Relaxed structures from a DFT study of B on C's site next to interstitial H in C (Fd-3m)

They can include metastable forms and reference structures, such as a clean host or a free molecule. Learned potentials proposed many of the starting structures, and made any amorphous part.

A periodic cell (BC255H), relaxed in DD-r2SCAN (17.3% exact exchange):
257
Lattice="-7.0913 7.0913 7.0913 7.0913 -7.0913 7.0913 7.0913 7.0913 -7.0913" pbc="T T T"
C 7.089 7.091 -7.09
C 6.204 6.205 -6.204
C 7.09 5.319 -5.319
C 6.205 4.433 -4.431
C 4.431 6.205 -4.432
C 7.976 6.205 -4.433
C 6.202 7.977 -4.433
C 4.431 9.749 -4.43
C 3.546 3.544 -3.545
C 7.092 3.548 -3.543
C 5.317 5.319 -3.546
C 3.546 7.091 -3.546
C 7.087 7.091 -3.549
C 5.317 8.863 -3.545
C 3.544 10.634 -3.543
C 2.66 2.658 -2.658
C 9.752 2.66 -2.658
C 4.433 4.432 -2.658
C 7.978 4.434 -2.659
C 2.661 6.204 -2.661
C 6.203 6.205 -2.66
C 4.431 7.977 -2.659
C 2.657 9.749 -2.658
C 6.205 2.668 -2.648
C 3.546 1.772 -1.77
C 7.094 1.775 -1.767
C 10.638 1.773 -1.772
C 1.773 3.544 -1.773
C 5.32 3.55 -1.767
C 8.864 3.546 -1.772
C 3.546 5.318 -1.773
C 7.089 5.319 -1.773
C 1.776 7.09 -1.776
C 5.317 7.091 -1.773
C 3.545 8.863 -1.772
C 1.771 10.636 -1.772
C 2.658 0.885 -0.884
C 6.206 0.887 -0.883
C 9.754 0.887 -0.882
C 0.887 2.657 -0.887
C 4.433 2.66 -0.884
C 7.979 2.66 -0.883
C 2.661 4.431 -0.887
C 6.204 4.435 -0.883
C 0.893 6.205 -0.893
C 4.432 6.205 -0.886
C 7.973 6.206 -0.889
C 2.659 7.977 -0.886
C 6.203 7.977 -0.886
C 4.431 9.747 -0.882
C 0.885 9.75 -0.886
C 2.657 11.522 -0.883
C 0.883 13.297 -0.883
C 3.545 -0.001 0.001
C 7.091 0 0.002
C 10.638 0.001 0.002
C 1.773 1.771 0.001
C 5.319 1.773 0.001
C 8.865 1.773 0.002
C 0.002 3.541 0
C 3.547 3.545 0.001
C 7.091 3.547 0.001
C 1.776 5.316 0
C 5.318 5.32 0.001
C 8.861 5.319 -0.001
C 0.013 7.083 -0.003
C 3.545 7.091 0
C 7.089 7.091 0
C 1.773 8.863 0.001
C 5.317 8.862 0.002
C 3.545 10.635 0.002
C 1.771 12.409 0.001
C 2.658 -0.887 0.887
C 6.205 -0.887 0.887
C 9.75 -0.886 0.887
C 0.885 0.886 0.886
C 4.433 0.885 0.887
C 7.978 0.886 0.888
C 11.523 0.886 0.887
C -0.887 2.658 0.887
C 2.663 2.655 0.887
C 6.205 2.659 0.887
C 9.75 2.659 0.888
C 0.899 4.418 0.889
C 4.432 4.432 0.886
C 7.976 4.432 0.887
C -0.835 6.153 0.875
C 2.66 6.204 0.887
C 6.204 6.206 0.887
C 0.888 7.978 0.889
C 4.432 7.977 0.887
C 2.659 9.751 0.888
C 0.886 11.524 0.887
C 3.546 -1.772 1.773
C 7.091 -1.773 1.773
C 10.636 -1.772 1.773
C 1.772 -0.001 1.772
C 5.319 -0.001 1.773
C 8.864 0 1.774
C 12.408 0 1.773
C -0.001 1.772 1.772
C 3.547 1.771 1.772
C 7.09 1.772 1.773
C 10.636 1.772 1.774
C -1.773 3.543 1.775
C 1.78 3.538 1.772
C 5.318 3.546 1.772
C 8.86 3.542 1.774
C 0.023 5.295 1.777
C 3.546 5.319 1.772
C 7.09 5.319 1.773
C 1.775 7.091 1.775
C 5.318 7.092 1.773
C 0.007 8.871 1.778
C 3.545 8.864 1.774
C -1.774 10.639 1.773
C 1.775 10.64 1.774
B -1.689 7.007 1.921
C 2.66 -2.657 2.659
C 6.205 -2.66 2.659
C 9.751 -2.66 2.659
C 4.432 -0.887 2.658
C 7.978 -0.887 2.659
C 2.658 0.886 2.657
C 6.204 0.886 2.658
C 9.75 0.886 2.66
C 0.886 2.657 2.658
C 4.432 2.66 2.657
C 7.975 2.657 2.659
C -0.885 4.424 2.665
C 2.661 4.432 2.658
C 6.204 4.433 2.658
C 9.742 4.426 2.658
C -2.695 6.166 2.702
C 0.894 6.203 2.665
C 4.432 6.207 2.658
C 7.976 6.204 2.66
C -0.848 8.013 2.702
C 2.66 7.978 2.661
C -2.652 9.75 2.664
C 0.892 9.758 2.658
C 3.546 -3.545 3.546
C 1.772 -1.773 3.544
C 5.318 -1.773 3.545
C 8.865 -1.774 3.545
C 3.544 0 3.543
C 7.091 0 3.545
C 1.77 1.773 3.542
C 5.318 1.774 3.543
C 8.863 1.772 3.546
C 0 3.542 3.548
C 3.545 3.548 3.542
C 7.09 3.546 3.544
C 1.776 5.318 3.548
C 5.318 5.322 3.542
C 8.861 5.317 3.548
C 3.546 7.092 3.546
C 1.775 8.866 3.548
C -1.78 5.3 3.566
C -3.556 7.08 3.563
C 0.018 7.098 3.566
C -1.762 8.874 3.563
C 4.432 -2.66 4.431
C 7.978 -2.66 4.431
C 2.656 -0.886 4.428
C 6.205 -0.887 4.43
C 0.878 0.886 4.425
C 4.429 0.889 4.426
C 7.978 0.886 4.431
C -0.888 2.657 4.434
C 2.655 2.663 4.425
C 6.204 2.662 4.428
C -2.66 4.42 4.445
C 0.886 4.432 4.433
C 4.432 4.439 4.425
C 7.975 4.432 4.433
C -4.441 6.204 4.444
C -0.885 6.203 4.44
C 2.661 6.206 4.434
C 6.204 6.206 4.431
C -2.658 7.976 4.437
C 0.898 7.977 4.445
C 4.432 7.978 4.433
C 5.319 -3.549 5.315
C 3.544 -1.774 5.316
C 7.092 -1.774 5.316
C 1.759 0.002 5.305
C 5.316 0.002 5.313
C -0.004 1.772 5.318
C 3.538 1.78 5.305
C 7.092 1.774 5.316
C -1.775 3.539 5.326
C 1.77 3.547 5.317
C 5.316 3.559 5.305
C -3.548 5.315 5.324
C 0 5.318 5.322
C 3.546 5.321 5.318
C 7.09 5.32 5.318
C -5.323 7.089 5.324
C -1.772 7.09 5.323
C 1.779 7.093 5.326
C 5.318 7.092 5.319
C 6.204 -6.205 6.205
C 4.432 -4.433 6.205
C 2.659 -2.659 6.206
C 6.204 -2.667 6.198
C 4.428 -0.885 6.197
C 2.632 0.891 6.178
C 6.202 0.89 6.197
C 0.882 2.662 6.204
C 4.427 2.685 6.178
C -0.888 4.431 6.208
C 2.656 4.436 6.204
C 6.204 4.436 6.202
C -2.66 6.204 6.208
C 0.887 6.206 6.208
C 4.432 6.206 6.205
C 5.318 -5.319 7.092
C 3.546 -3.546 7.093
C 5.326 -1.786 7.088
C 3.5 0.014 7.05
C 1.764 1.775 7.087
C 5.304 1.817 7.051
C -0.002 3.546 7.092
C 7.09 3.548 7.09
C 3.542 3.554 7.087
C -1.774 5.318 7.093
C 1.772 5.32 7.092
C 5.318 5.32 7.091
H 5.139 0.178 7.882
C 4.35 0.968 7.879
C 4.432 -2.661 7.98
C 2.653 -0.883 7.976
C 0.883 0.887 7.977
C -0.888 2.659 7.979
C 2.654 2.664 7.976
C 6.201 2.665 7.976
C -2.66 4.432 7.979
C 0.885 4.433 7.978
C 4.431 4.435 7.977
C 3.538 -1.78 8.87
C 1.77 0 8.864
C -0.001 1.773 8.864
C 3.542 1.776 8.873
C -1.773 3.545 8.865
C 1.771 3.547 8.864
C -0.887 0.886 9.75
C 2.659 0.879 9.755
C -2.659 2.659 9.751
C 0.886 2.658 9.75
C -0.001 0 10.637
C -1.773 1.772 10.636
C 1.774 1.771 10.638
C 0 3.545 10.637
C 0.886 0.885 11.524
C -0.887 2.657 11.522
C 0 1.772 12.409

A periodic cell (BC255H, charge -1, net moment 1 μB), relaxed in DD-r2SCAN (17.3% exact exchange):
257
Lattice="-7.0913 7.0913 7.0913 7.0913 -7.0913 7.0913 7.0913 7.0913 -7.0913" pbc="T T T"
C 6.205 6.209 -6.205
C 7.094 5.326 -5.319
C 6.21 4.445 -4.426
C 4.43 6.209 -4.431
C 6.198 7.979 -4.437
C 8.86 5.315 -3.556
C 7.079 7.093 -3.556
C 3.55 3.569 -3.523
C 7.094 3.55 -3.541
C 5.316 5.326 -3.541
C 3.544 7.093 -3.545
C 5.315 8.866 -3.547
C 2.661 2.663 -2.656
C 7.975 4.431 -2.66
C 2.658 6.209 -2.658
C 6.198 6.208 -2.661
C 4.429 7.98 -2.659
C 6.207 2.67 -2.641
C 4.43 4.446 -2.645
C 3.546 1.773 -1.771
C 7.095 1.772 -1.764
C 1.771 3.547 -1.771
C 8.859 3.534 -1.776
C 5.317 3.553 -1.762
C 3.544 5.326 -1.765
C 7.08 5.315 -1.776
C 1.773 7.092 -1.773
C 5.315 7.094 -1.772
C 3.544 8.865 -1.772
C 1.773 10.638 -1.773
C 2.659 0.888 -0.886
C 6.204 0.885 -0.883
C 9.755 0.884 -0.88
C 4.43 2.66 -0.883
C 7.974 2.652 -0.882
C 11.523 2.655 -0.888
C 2.657 4.434 -0.883
C 6.197 4.431 -0.881
C 9.738 4.409 -0.897
C 0.889 6.209 -0.89
C 4.429 6.209 -0.882
C 7.957 6.193 -0.896
C 2.658 7.979 -0.885
C 6.202 7.978 -0.887
C 0.888 9.755 -0.883
C -0.001 0.002 0
C 3.546 0.001 0
C 7.09 -0.002 0.002
C 10.639 0.001 0.003
C 1.772 1.774 0
C 5.314 1.769 0.003
C 8.863 1.769 0.004
C 3.543 3.546 0.003
C 7.077 3.533 0.003
C 10.633 3.539 -0.002
C 1.771 5.319 0.001
C 5.315 5.319 0.004
C 8.822 5.276 -0.005
C 0.002 7.086 -0.001
C 3.544 7.092 0.002
C 7.086 7.088 -0.003
C 1.773 8.865 0.002
C 5.317 8.863 0
C 0.021 10.661 0.006
C 2.662 -0.882 0.885
C 6.204 -0.887 0.887
C 9.75 -0.885 0.889
C 0.885 0.889 0.886
C 4.43 0.885 0.887
C 7.975 0.884 0.889
C 11.522 0.887 0.887
C 2.658 2.658 0.888
C 6.196 2.652 0.889
C 9.747 2.655 0.888
C 0.888 4.43 0.889
C 4.429 4.432 0.89
C 7.954 4.408 0.884
C 2.657 6.205 0.889
C 6.201 6.203 0.888
C 0.888 7.981 0.892
C 4.431 7.976 0.886
C -0.845 9.795 0.895
C 2.661 9.751 0.886
C 0.899 11.538 0.886
C 3.548 -1.772 1.771
C 7.09 -1.773 1.773
C 10.636 -1.768 1.776
C 1.772 0.002 1.771
C 5.317 -0.001 1.774
C 8.862 0 1.776
C 12.407 0.003 1.771
C -0.003 1.775 1.771
C 3.544 1.772 1.774
C 7.086 1.769 1.776
C 10.635 1.773 1.774
C 1.773 3.544 1.772
C 5.315 3.543 1.776
C 8.854 3.537 1.774
C -0.001 5.318 1.763
C 3.544 5.318 1.775
C 7.086 5.314 1.772
B -1.726 7.119 1.821
C 1.772 7.091 1.775
C 5.318 7.09 1.773
C 0.024 8.881 1.794
C 3.547 8.861 1.77
C 1.782 10.644 1.773
C -1.761 10.661 1.786
C 9.751 -2.653 2.665
C 0.883 -0.884 2.654
C 4.432 -0.888 2.657
C 7.975 -0.886 2.662
C 2.657 0.886 2.658
C 6.201 0.884 2.662
C 9.748 0.887 2.661
C 0.884 2.661 2.658
C 4.429 2.657 2.662
C 7.972 2.654 2.662
C -0.891 4.437 2.657
C 2.658 4.43 2.662
C 6.202 4.43 2.661
C 9.742 4.426 2.654
C 0.886 6.208 2.663
C 4.431 6.204 2.66
C -0.825 8.009 2.722
C 2.661 7.976 2.66
C 4.433 9.743 2.652
C -2.652 9.795 2.702
C 0.903 9.762 2.663
C 5.316 -1.778 3.543
C 8.862 -1.77 3.548
C 3.541 -0.004 3.542
C 7.086 -0.001 3.55
C 1.768 1.772 3.543
C 5.315 1.77 3.549
C 8.86 1.772 3.549
C -0.003 3.548 3.544
C 3.544 3.543 3.549
C 7.088 3.544 3.548
C 10.634 3.545 3.545
C -1.784 5.318 3.546
C 1.772 5.319 3.546
C 5.317 5.318 3.546
C 8.863 5.318 3.544
C -3.548 7.086 3.549
C 3.546 7.09 3.546
C 5.32 8.86 3.542
C 3.547 10.624 3.533
C 0.025 7.104 3.572
C -1.754 8.881 3.571
C 1.78 8.863 3.551
C 4.428 -2.683 4.41
C 7.976 -2.659 4.433
C 2.648 -0.898 4.413
C 6.199 -0.887 4.436
C 0.865 0.883 4.413
C 4.427 0.882 4.434
C 7.974 0.887 4.437
C -0.889 2.661 4.432
C 2.658 2.654 4.436
C 6.202 2.658 4.436
C 9.749 2.66 4.432
C -2.658 4.43 4.435
C 0.885 4.432 4.433
C 4.432 4.433 4.433
C 7.977 4.433 4.432
C -4.437 6.209 4.436
C -0.885 6.208 4.433
C 2.661 6.204 4.435
C 6.206 6.205 4.431
C -2.656 7.981 4.435
C 4.433 7.975 4.431
C 2.661 9.744 4.43
C 0.904 7.974 4.451
C 5.318 -3.555 5.311
C 3.539 -1.816 5.278
C 7.088 -1.773 5.319
C 1.734 -0.006 5.281
C 5.301 -0.004 5.326
C -0.004 1.772 5.315
C 3.544 1.759 5.325
C 7.085 1.772 5.326
C -1.775 3.544 5.32
C 1.773 3.544 5.32
C 5.316 3.549 5.32
C -3.546 5.319 5.318
C -0.001 5.319 5.319
C 3.546 5.319 5.32
C 7.092 5.321 5.318
C -5.321 7.092 5.32
C -1.772 7.091 5.32
C 1.782 7.092 5.33
C 5.32 7.091 5.318
C 3.548 8.861 5.319
C 6.205 -6.204 6.204
C 7.976 -4.432 6.205
C 6.198 -2.665 6.198
C 4.4 -0.942 6.157
C 2.615 0.852 6.162
C 6.197 0.889 6.224
C -2.659 2.658 6.206
C 0.889 2.654 6.206
C 4.436 2.666 6.213
C -4.431 4.434 6.205
C -0.885 4.43 6.205
C 2.66 4.433 6.207
C 6.209 4.438 6.207
C -6.205 6.209 6.206
C -2.659 6.205 6.205
C 0.888 6.204 6.208
C 4.433 6.206 6.206
C 3.35 -0.203 6.897
C 5.318 -5.319 7.091
C 7.089 -3.546 7.09
C 5.312 -1.779 7.081
C 1.777 1.759 7.091
C 5.357 1.838 7.116
C -3.545 3.546 7.091
C 0.001 3.543 7.091
C 3.547 3.551 7.094
C -5.313 5.326 7.092
C -1.772 5.318 7.091
C 1.772 5.319 7.093
C 5.32 5.323 7.092
H 4.018 0.391 7.565
C 2.609 -0.942 7.947
C 6.203 -4.431 7.977
C 4.427 -2.66 7.975
C 6.217 -0.895 7.954
C 0.887 0.882 7.975
C -0.885 2.657 7.977
C 2.666 2.666 7.983
C -2.658 4.432 7.976
C 0.886 4.433 7.979
C 4.435 4.44 7.983
C 4.623 1.14 8.17
C 1.778 -0.004 8.848
C 5.315 -3.544 8.862
C 3.534 -1.779 8.86
C 0.002 1.77 8.862
C 3.569 1.838 8.904
C -1.772 3.543 8.862
C 1.772 3.549 8.864
C 4.429 -4.431 9.75
C 0.889 -0.887 9.746
C -0.885 0.884 9.749
C 2.677 0.889 9.744
C 0.889 2.658 9.749
C -4.428 4.431 9.744
C -0.886 4.43 9.749
C 4.407 -0.895 9.765
C 0.002 -0.001 10.634
C 1.778 1.772 10.632
C 0.001 3.544 10.635
C 0.889 0.887 11.521
C -0.886 2.654 11.52
C 0.001 1.772 12.407

A periodic cell (BC255H, charge -2), relaxed in DD-r2SCAN (17.3% exact exchange):
257
Lattice="-7.0913 7.0913 7.0913 7.0913 -7.0913 7.0913 7.0913 7.0913 -7.0913" pbc="T T T"
C 6.205 6.21 -6.206
C 7.095 5.328 -5.319
C 6.21 4.447 -4.426
C 4.43 6.21 -4.431
C 6.196 7.98 -4.44
C 8.861 5.315 -3.556
C 7.075 7.095 -3.56
C 3.552 3.575 -3.518
C 7.095 3.551 -3.541
C 5.316 5.328 -3.54
C 3.544 7.094 -3.544
C 2.662 2.666 -2.655
C 7.975 4.431 -2.66
C 2.658 6.21 -2.656
C 6.197 6.208 -2.661
C 4.429 7.981 -2.659
C 6.207 2.67 -2.641
C 4.429 4.45 -2.642
C 3.547 1.774 -1.771
C 7.095 1.772 -1.763
C 1.771 3.547 -1.771
C 8.86 3.534 -1.776
C 5.317 3.554 -1.761
C 3.545 5.329 -1.763
C 7.079 5.315 -1.775
C 1.772 7.092 -1.772
C 5.315 7.095 -1.772
C 3.544 8.866 -1.772
C 1.773 10.639 -1.773
C 2.659 0.889 -0.886
C 6.204 0.884 -0.883
C 9.756 0.883 -0.879
C 4.429 2.66 -0.882
C 7.973 2.652 -0.882
C 11.523 2.656 -0.889
C 2.657 4.436 -0.882
C 6.196 4.43 -0.881
C 9.738 4.408 -0.897
C 4.429 6.21 -0.881
C 7.956 6.192 -0.896
C 2.658 7.98 -0.885
C 6.202 7.978 -0.887
C 0.889 9.757 -0.882
C 0 0.003 -0.001
C 3.547 0.002 0
C 7.091 -0.002 0.003
C 10.639 0.001 0.004
C 1.772 1.774 0
C 5.313 1.768 0.004
C 8.863 1.769 0.004
C 3.543 3.546 0.003
C 7.074 3.53 0.005
C 10.632 3.54 -0.003
C 1.77 5.321 0.002
C 5.315 5.319 0.005
C 8.819 5.273 0
C -0.001 7.089 0.001
C 3.544 7.093 0.003
C 7.086 7.087 -0.004
C 1.773 8.866 0.003
C 0.026 10.666 0.008
C 2.664 -0.881 0.884
C 6.205 -0.887 0.888
C 9.75 -0.886 0.89
C 0.885 0.889 0.885
C 4.43 0.885 0.888
C 7.975 0.884 0.89
C 11.522 0.887 0.886
C 6.194 2.649 0.889
C 2.658 2.659 0.888
C 9.747 2.656 0.887
C 0.887 4.431 0.89
C 4.429 4.431 0.89
C 7.947 4.402 0.883
C 2.657 6.206 0.889
C 6.202 6.203 0.887
C 0.887 7.982 0.893
C 4.432 7.976 0.886
C -0.843 9.798 0.892
C 2.662 9.751 0.885
C 0.903 11.541 0.885
C 3.549 -1.772 1.771
C 7.091 -1.774 1.773
C 10.637 -1.768 1.776
C 1.772 0.003 1.771
C 5.317 -0.002 1.774
C 8.862 0 1.776
C 12.405 0.004 1.77
C -0.004 1.776 1.77
C 3.544 1.772 1.774
C 7.085 1.768 1.777
C 10.634 1.773 1.774
C 1.772 3.545 1.772
C 5.314 3.542 1.776
C 8.853 3.536 1.774
C -0.003 5.322 1.763
C 3.544 5.318 1.776
C 7.086 5.312 1.772
B -1.729 7.134 1.818
C 1.772 7.092 1.776
C 5.319 7.089 1.773
C 0.024 8.882 1.794
C 3.548 8.86 1.769
C 1.783 10.645 1.773
C -1.76 10.663 1.787
C 4.433 9.741 2.65
C 9.752 -2.652 2.667
C 0.883 -0.883 2.653
C 4.431 -0.888 2.658
C 7.974 -0.885 2.663
C 2.657 0.886 2.658
C 6.2 0.884 2.664
C 9.747 0.887 2.662
C 0.884 2.661 2.658
C 4.429 2.657 2.664
C 7.972 2.654 2.662
C -0.891 4.439 2.656
C 2.658 4.43 2.663
C 6.202 4.431 2.662
C 9.743 4.428 2.651
C 0.886 6.209 2.664
C 4.432 6.204 2.66
C -0.823 8.006 2.725
C 2.661 7.976 2.66
C -2.655 9.798 2.705
C 0.903 9.762 2.663
C 5.316 -1.779 3.542
C 8.862 -1.769 3.548
C 3.541 -0.005 3.542
C -1.777 1.776 3.544
C 1.766 1.771 3.543
C 8.859 1.772 3.549
C -0.004 3.55 3.543
C 7.088 3.544 3.549
C 10.633 3.547 3.543
C -1.784 5.322 3.544
C 1.773 5.319 3.547
C 5.317 5.318 3.547
C -3.547 7.089 3.546
C 3.547 7.09 3.547
C 5.321 8.859 3.541
C 3.549 10.621 3.53
C 7.085 -0.001 3.551
C 5.314 1.769 3.552
C 3.544 3.542 3.551
C 0.029 7.107 3.576
C -1.753 8.882 3.571
C 1.781 8.863 3.551
C 4.427 -2.689 4.403
C 7.975 -2.658 4.433
C 2.648 -0.899 4.412
C 6.196 -0.886 4.439
C 0.859 0.882 4.406
C 4.427 0.881 4.439
C 7.972 0.888 4.438
C -0.889 2.661 4.431
C 2.659 2.651 4.439
C 6.201 2.659 4.438
C 9.749 2.661 4.432
C -2.658 4.431 4.434
C 0.886 4.431 4.433
C 4.433 4.432 4.435
C 7.977 4.434 4.431
C -0.883 6.209 4.434
C 2.662 6.204 4.436
C 6.207 6.206 4.43
C -2.654 7.982 4.434
C 4.434 7.975 4.431
C 2.662 9.743 4.429
C 0.907 7.974 4.454
C 5.318 -3.555 5.309
C 3.544 -1.818 5.275
C 7.086 -1.772 5.32
C 1.73 -0.002 5.278
C 5.299 -0.004 5.332
C -0.004 1.771 5.313
C 3.544 1.756 5.331
C 7.084 1.773 5.329
C -1.775 3.545 5.319
C 1.774 3.542 5.321
C 5.316 3.548 5.323
C -3.546 5.321 5.317
C 0 5.319 5.32
C 3.547 5.318 5.321
C 7.092 5.322 5.318
C -5.319 7.092 5.319
C -1.772 7.092 5.319
C 1.784 7.092 5.331
C 5.32 7.091 5.317
C 3.548 8.861 5.319
C 6.206 -6.204 6.203
C 7.976 -4.43 6.205
C 6.195 -2.663 6.199
C 4.385 -0.94 6.159
C 7.978 -0.88 6.203
C 2.614 0.834 6.162
C 6.193 0.892 6.228
C -2.659 2.659 6.205
C 0.892 2.651 6.206
C 4.438 2.663 6.217
C -4.429 4.436 6.204
C -0.884 4.43 6.205
C 2.661 4.432 6.209
C 6.211 4.439 6.207
C -6.204 6.21 6.205
C -2.658 6.206 6.204
C 0.889 6.204 6.209
C 4.434 6.206 6.206
C 3.311 -0.245 6.858
C 5.318 -5.318 7.09
C 7.088 -3.544 7.089
C 5.31 -1.773 7.081
C -1.773 1.772 7.091
C 1.784 1.756 7.091
C 5.36 1.843 7.132
C -3.544 3.546 7.09
C 0.003 3.542 7.091
C 3.549 3.549 7.096
C -5.31 5.329 7.092
C -1.772 5.318 7.091
C 1.774 5.318 7.094
C 5.32 5.323 7.093
H 4.009 0.464 7.556
C 2.612 -0.94 7.933
C 6.202 -4.429 7.976
C 4.427 -2.656 7.974
C 6.213 -0.892 7.955
C 0.891 0.881 7.974
C -0.883 2.657 7.976
C 2.67 2.663 7.985
C -2.657 4.431 7.976
C 0.888 4.432 7.98
C 4.437 4.441 7.984
C 4.624 1.146 8.171
C 1.785 -0.004 8.846
C 5.314 -3.541 8.861
C 3.534 -1.773 8.857
C 0.005 1.769 8.861
C 3.585 1.843 8.907
C -1.771 3.542 8.861
C 1.775 3.548 8.863
C 4.429 -4.429 9.749
C 0.892 -0.886 9.743
C -0.883 0.884 9.748
C 2.681 0.892 9.74
C 0.891 2.659 9.748
C -4.428 4.43 9.743
C -0.885 4.431 9.749
C 4.408 -0.892 9.761
C 1.772 -1.772 10.634
C 0.004 -0.001 10.632
C 1.782 1.773 10.631
C 0.002 3.544 10.635
C 2.656 -0.88 11.525
C 0.891 0.888 11.52
C -0.885 2.654 11.519
C 0.002 1.772 12.406
